Relaxed structures from a DFT study of BC adsorbed on Mo(110)

They can include metastable forms and reference structures, such as a clean host or a free molecule. Learned potentials proposed many of the starting structures, and made any amorphous part.

A slab (BCMo64), relaxed in rev-vdW-DF2 with the first 32 atoms held:
66
Lattice="10.9074 0 0 -3.6358 10.2836 0 0 0 22.5" pbc="T T F"
Mo 0 0 6
Mo 2.727 0 6
Mo 5.454 0 6
Mo 8.181 0 6
Mo -0.909 2.571 6
Mo 1.818 2.571 6
Mo 4.545 2.571 6
Mo 7.272 2.571 6
Mo -1.818 5.142 6
Mo 0.909 5.142 6
Mo 3.636 5.142 6
Mo 6.363 5.142 6
Mo -2.727 7.713 6
Mo 0 7.713 6
Mo 2.727 7.713 6
Mo 5.454 7.713 6
Mo 0.909 1.285 8.226
Mo 3.636 1.285 8.226
Mo 6.363 1.285 8.226
Mo 9.089 1.285 8.226
Mo 0 3.856 8.226
Mo 2.727 3.856 8.226
Mo 5.454 3.856 8.226
Mo 8.181 3.856 8.226
Mo -0.909 6.427 8.226
Mo 1.818 6.427 8.226
Mo 4.545 6.427 8.226
Mo 7.272 6.427 8.226
Mo -1.818 8.998 8.226
Mo 0.909 8.998 8.226
Mo 3.636 8.998 8.226
Mo 6.363 8.998 8.226
Mo 0.919 5.161 10.44
Mo 4.53 10.268 10.44
Mo 5.451 0 10.463
Mo 1.818 2.579 10.474
Mo 4.545 2.57 10.452
Mo 7.269 2.561 10.475
Mo 9.996 2.572 10.486
Mo -1.81 5.148 10.475
Mo 3.636 5.141 10.463
Mo 6.36 5.144 10.451
Mo -2.726 7.713 10.452
Mo -0.001 7.715 10.463
Mo 2.727 7.713 10.47
Mo 5.455 7.713 10.463
Mo -0.905 10.281 10.452
Mo 7.264 10.281 10.474
Mo 3.653 1.285 12.613
Mo 6.342 1.294 12.598
Mo 2.754 3.855 12.592
Mo 5.432 3.861 12.615
Mo -0.924 6.444 12.598
Mo 1.808 6.416 12.593
Mo 4.533 6.436 12.599
Mo 7.26 6.446 12.615
Mo -1.811 8.982 12.613
Mo 0.916 8.993 12.599
Mo 3.643 9.012 12.593
Mo 6.373 8.973 12.592
Mo 0.993 1.226 12.689
Mo 9.078 1.264 12.666
Mo 0.016 3.875 12.666
Mo 8.078 3.929 12.679
C -0.312 2.149 13.944
B 9.405 2.991 14.089

A slab (BCMo64), relaxed in rev-vdW-DF2 with the first 32 atoms held:
66
Lattice="10.9074 0 0 -3.6358 10.2836 0 0 0 22.5" pbc="T T F"
Mo 0 0 6
Mo 2.727 0 6
Mo 5.454 0 6
Mo 8.181 0 6
Mo -0.909 2.571 6
Mo 1.818 2.571 6
Mo 4.545 2.571 6
Mo 7.272 2.571 6
Mo -1.818 5.142 6
Mo 0.909 5.142 6
Mo 3.636 5.142 6
Mo 6.363 5.142 6
Mo -2.727 7.713 6
Mo 0 7.713 6
Mo 2.727 7.713 6
Mo 5.454 7.713 6
Mo 0.909 1.285 8.226
Mo 3.636 1.285 8.226
Mo 6.363 1.285 8.226
Mo 9.089 1.285 8.226
Mo 0 3.856 8.226
Mo 2.727 3.856 8.226
Mo 5.454 3.856 8.226
Mo 8.181 3.856 8.226
Mo -0.909 6.427 8.226
Mo 1.818 6.427 8.226
Mo 4.545 6.427 8.226
Mo 7.272 6.427 8.226
Mo -1.818 8.998 8.226
Mo 0.909 8.998 8.226
Mo 3.636 8.998 8.226
Mo 6.363 8.998 8.226
Mo 4.533 2.537 10.445
Mo 1.811 2.57 10.448
Mo 0.913 5.144 10.448
Mo 3.622 5.159 10.44
Mo -2.718 7.734 10.441
Mo 2.726 0.002 10.469
Mo 8.168 0.002 10.486
Mo -0.902 2.565 10.452
Mo 7.257 2.561 10.481
Mo -1.811 5.156 10.458
Mo 6.374 5.151 10.471
Mo 0.005 7.71 10.473
Mo 2.738 7.715 10.467
Mo 5.463 7.71 10.485
Mo 1.822 10.263 10.452
Mo 7.267 10.278 10.454
Mo 9.187 1.232 12.605
Mo 0.904 1.278 12.612
Mo 3.632 1.276 12.571
Mo 0.049 3.848 12.61
Mo 8.314 3.797 12.638
Mo 2.649 3.872 12.608
Mo 5.26 3.909 12.566
Mo -0.903 6.42 12.586
Mo 1.846 6.435 12.605
Mo -1.843 8.97 12.584
Mo 0.95 9.04 12.596
Mo 3.647 9.029 12.617
Mo 6.37 8.972 12.628
Mo 4.504 6.447 12.66
Mo 7.241 6.362 12.694
Mo 6.417 1.428 12.765
C 6.719 3.136 13.912
B 6.771 4.649 14.017
